Relaxed structures: Cr6AlP

In Cr6AlP, one Cr atom in 24 was replaced by Fe or Cu. All runs used one cell of 32 atoms, in which the atoms and the lattice relaxed.

Cr6AlP (Pm-3), relaxed in GAM (VASP):
{"group": "Pm-3", "cell": {"a": 4.46}, "sites": [["Al", "1a", 0, 0, 0], ["Cr", "6g", 0, 0.2577, 0.5], ["P", "1b", 0.5, 0.5, 0.5]]}

Fe substituting for Cr in Cr6AlP (Pm-3), 1 in 24, relaxed in r2SCAN (our DFT code):
{"group": "Imm2", "cell": {"a": 8.967, "b": 8.977, "c": 8.984}, "sites": [["Al", "4c", 0.248, 0.5, 0.7519], ["Al", "4c", 0.2498, 0, 0.7504], ["Cr", "2a", 0, 0, 0.1217], ["Cr", "2a", 0, 0, 0.378], ["Cr", "2a", 0, 0, 0.6215], ["Cr", "2a", 0, 0, 0.8789], ["Cr", "2b", 0, 0.5, 0.1236], ["Cr", "2b", 0, 0.5, 0.378], ["Cr", "2b", 0, 0.5, 0.6193], ["Cr", "8e", 0.1211, 0.2499, 0.2494], ["Cr", "8e", 0.1212, 0.2497, 0.7494], ["Cr", "8e", 0.2497, 0.1279, 0.0006], ["Cr", "8e", 0.2498, 0.129, 0.5009], ["Fe", "2b", 0, 0.5, 0.8775], ["P", "4d", 0, 0.2498, 0.4991], ["P", "4d", 0, 0.2511, 0.9988]]}

Fe substituting for Cr in Cr6AlP (Pm-3), 1 in 24, relaxed in PBEsol (our DFT code):
{"group": "Imm2", "cell": {"a": 8.933, "b": 8.942, "c": 8.952}, "sites": [["Al", "4c", 0.248, 0.5, 0.7517], ["Al", "4c", 0.2497, 0, 0.7504], ["Cr", "2a", 0, 0, 0.1214], ["Cr", "2a", 0, 0, 0.3784], ["Cr", "2a", 0, 0, 0.6214], ["Cr", "2a", 0, 0, 0.8793], ["Cr", "2b", 0, 0.5, 0.1238], ["Cr", "2b", 0, 0.5, 0.3781], ["Cr", "2b", 0, 0.5, 0.6188], ["Cr", "8e", 0.121, 0.2497, 0.7494], ["Cr", "8e", 0.1211, 0.2499, 0.2495], ["Cr", "8e", 0.2497, 0.1283, 0.0005], ["Cr", "8e", 0.2499, 0.1292, 0.5008], ["Fe", "2b", 0, 0.5, 0.8775], ["P", "4d", 0, 0.2497, 0.4991], ["P", "4d", 0, 0.2513, 0.999]]}

Fe substituting for Cr in Cr6AlP (Pm-3), 1 in 24, relaxed in GAM (VASP):
{"group": "Imm2", "cell": {"a": 8.906, "b": 8.912, "c": 8.92}, "sites": [["Al", "4c", 0.2481, 0.5, 0.7515], ["Al", "4c", 0.2499, 0, 0.7503], ["Cr", "2a", 0, 0, 0.1211], ["Cr", "2a", 0, 0, 0.3786], ["Cr", "2a", 0, 0, 0.621], ["Cr", "2a", 0, 0, 0.8791], ["Cr", "2b", 0, 0.5, 0.1224], ["Cr", "2b", 0, 0.5, 0.3784], ["Cr", "2b", 0, 0.5, 0.6191], ["Cr", "8e", 0.1209, 0.2498, 0.7495], ["Cr", "8e", 0.1211, 0.2499, 0.2497], ["Cr", "8e", 0.2498, 0.1286, 0.0004], ["Cr", "8e", 0.2499, 0.1292, 0.5006], ["Fe", "2b", 0, 0.5, 0.8781], ["P", "4d", 0, 0.2499, 0.4993], ["P", "4d", 0, 0.2508, 0.9995]]}

Fe substituting for Cr in Cr6AlP (Pm-3), 1 in 24, relaxed in r2SCAN+rVV10 (our DFT code):
{"group": "Imm2", "cell": {"a": 8.947, "b": 8.959, "c": 8.964}, "sites": [["Al", "4c", 0.248, 0.5, 0.7519], ["Al", "4c", 0.2498, 0, 0.7504], ["Cr", "2a", 0, 0, 0.1218], ["Cr", "2a", 0, 0, 0.378], ["Cr", "2a", 0, 0, 0.6216], ["Cr", "2a", 0, 0, 0.8788], ["Cr", "2b", 0, 0.5, 0.1236], ["Cr", "2b", 0, 0.5, 0.3779], ["Cr", "2b", 0, 0.5, 0.6195], ["Cr", "8e", 0.1213, 0.2499, 0.2494], ["Cr", "8e", 0.1213, 0.2498, 0.7494], ["Cr", "8e", 0.2497, 0.1278, 0.0006], ["Cr", "8e", 0.2499, 0.1288, 0.5009], ["Fe", "2b", 0, 0.5, 0.8775], ["P", "4d", 0, 0.2498, 0.4991], ["P", "4d", 0, 0.2511, 0.9988]]}

Fe substituting for Cr in Cr6AlP (Pm-3), 1 in 24, relaxed in HSE06 (our DFT code):
{"group": "Imm2", "cell": {"a": 8.894, "b": 8.909, "c": 8.914}, "sites": [["Al", "4c", 0.248, 0.5, 0.7525], ["Al", "4c", 0.25, 0.5, 0.2504], ["Cr", "2a", 0, 0, 0.1222], ["Cr", "2a", 0, 0, 0.3775], ["Cr", "2a", 0, 0, 0.6217], ["Cr", "2a", 0, 0, 0.8782], ["Cr", "2b", 0, 0.5, 0.1234], ["Cr", "2b", 0, 0.5, 0.3779], ["Cr", "2b", 0, 0.5, 0.62], ["Cr", "8e", 0.1213, 0.2499, 0.2492], ["Cr", "8e", 0.1219, 0.25, 0.7493], ["Cr", "8e", 0.2495, 0.1272, 0.0007], ["Cr", "8e", 0.2498, 0.1289, 0.5012], ["Fe", "2b", 0, 0.5, 0.8778], ["P", "4d", 0, 0.25, 0.4991], ["P", "4d", 0, 0.2509, 0.998]]}

Cu substituting for Cr in Cr6AlP (Pm-3), 1 in 24, relaxed in r2SCAN (our DFT code):
{"group": "Imm2", "cell": {"a": 8.956, "b": 9.007, "c": 9.037}, "sites": [["Al", "4c", 0.2468, 0.5, 0.7521], ["Al", "4c", 0.2495, 0, 0.7514], ["Cr", "2a", 0, 0, 0.1217], ["Cr", "2a", 0, 0, 0.3788], ["Cr", "2a", 0, 0, 0.6217], ["Cr", "2a", 0, 0, 0.8793], ["Cr", "2b", 0, 0.5, 0.128], ["Cr", "2b", 0, 0.5, 0.376], ["Cr", "2b", 0, 0.5, 0.6082], ["Cr", "8e", 0.1213, 0.2474, 0.7485], ["Cr", "8e", 0.1218, 0.2493, 0.2509], ["Cr", "8e", 0.2484, 0.3702, 0.0023], ["Cr", "8e", 0.2497, 0.1279, 0.0013], ["Cu", "2b", 0, 0.5, 0.8691], ["P", "4d", 0, 0.2481, 0.4985], ["P", "4d", 0, 0.2511, 0.0006]]}

Cu substituting for Cr in Cr6AlP (Pm-3), 1 in 24, relaxed in PBEsol (our DFT code):
{"group": "Imm2", "cell": {"a": 8.922, "b": 8.968, "c": 9.005}, "sites": [["Al", "4c", 0.2467, 0.5, 0.7517], ["Al", "4c", 0.2495, 0, 0.7514], ["Cr", "2a", 0, 0, 0.1216], ["Cr", "2a", 0, 0, 0.3792], ["Cr", "2a", 0, 0, 0.6218], ["Cr", "2a", 0, 0, 0.8798], ["Cr", "2b", 0, 0.5, 0.1278], ["Cr", "2b", 0, 0.5, 0.3761], ["Cr", "2b", 0, 0.5, 0.6077], ["Cr", "8e", 0.121, 0.2474, 0.7484], ["Cr", "8e", 0.1217, 0.2493, 0.2511], ["Cr", "8e", 0.2484, 0.3703, 0.0024], ["Cr", "8e", 0.2494, 0.1282, 0.0011], ["Cu", "2b", 0, 0.5, 0.8688], ["P", "4d", 0, 0.2483, 0.4986], ["P", "4d", 0, 0.2518, 0.0009]]}

Cu substituting for Cr in Cr6AlP (Pm-3), 1 in 24, relaxed in GAM (VASP):
{"group": "Imm2", "cell": {"a": 8.903, "b": 8.939, "c": 8.968}, "sites": [["Al", "4c", 0.2473, 0.5, 0.7513], ["Al", "4c", 0.2497, 0, 0.7512], ["Cr", "2a", 0, 0, 0.1214], ["Cr", "2a", 0, 0, 0.3792], ["Cr", "2a", 0, 0, 0.6213], ["Cr", "2a", 0, 0, 0.8794], ["Cr", "2b", 0, 0.5, 0.1265], ["Cr", "2b", 0, 0.5, 0.3766], ["Cr", "2b", 0, 0.5, 0.6103], ["Cr", "8e", 0.121, 0.2478, 0.7485], ["Cr", "8e", 0.1215, 0.2494, 0.2508], ["Cr", "8e", 0.2491, 0.3704, 0.0019], ["Cr", "8e", 0.2497, 0.1284, 0.0009], ["Cu", "2b", 0, 0.5, 0.8718], ["P", "4d", 0, 0.2489, 0.4988], ["P", "4d", 0, 0.2505, 0.0011]]}

Cu substituting for Cr in Cr6AlP (Pm-3), 1 in 24, relaxed in r2SCAN+rVV10 (our DFT code):
{"group": "Imm2", "cell": {"a": 8.937, "b": 8.986, "c": 9.017}, "sites": [["Al", "4c", 0.2468, 0.5, 0.7521], ["Al", "4c", 0.2495, 0, 0.7514], ["Cr", "2a", 0, 0, 0.1219], ["Cr", "2a", 0, 0, 0.3787], ["Cr", "2a", 0, 0, 0.6218], ["Cr", "2a", 0, 0, 0.8792], ["Cr", "2b", 0, 0.5, 0.1279], ["Cr", "2b", 0, 0.5, 0.376], ["Cr", "2b", 0, 0.5, 0.6084], ["Cr", "8e", 0.1214, 0.2475, 0.7485], ["Cr", "8e", 0.1219, 0.2493, 0.2509], ["Cr", "8e", 0.2484, 0.3704, 0.0023], ["Cr", "8e", 0.2496, 0.1278, 0.0012], ["Cu", "2b", 0, 0.5, 0.8691], ["P", "4d", 0, 0.2482, 0.4986], ["P", "4d", 0, 0.2512, 0.0006]]}

Cu substituting for Cr in Cr6AlP (Pm-3), 1 in 24, relaxed in HSE06 (our DFT code):
{"group": "Imm2", "cell": {"a": 8.888, "b": 8.945, "c": 8.971}, "sites": [["Al", "4c", 0.2475, 0.5, 0.7533], ["Al", "4c", 0.2494, 0, 0.751], ["Cr", "2a", 0, 0, 0.1217], ["Cr", "2a", 0, 0, 0.378], ["Cr", "2a", 0, 0, 0.6215], ["Cr", "2a", 0, 0, 0.8788], ["Cr", "2b", 0, 0.5, 0.1289], ["Cr", "2b", 0, 0.5, 0.375], ["Cr", "2b", 0, 0.5, 0.6072], ["Cr", "8e", 0.1216, 0.2493, 0.2507], ["Cr", "8e", 0.1219, 0.2472, 0.749], ["Cr", "8e", 0.2482, 0.3688, 0.0022], ["Cr", "8e", 0.2493, 0.3729, 0.5016], ["Cu", "2b", 0, 0.5, 0.8688], ["P", "4d", 0, 0.247, 0.499], ["P", "4d", 0, 0.2504, 0]]}
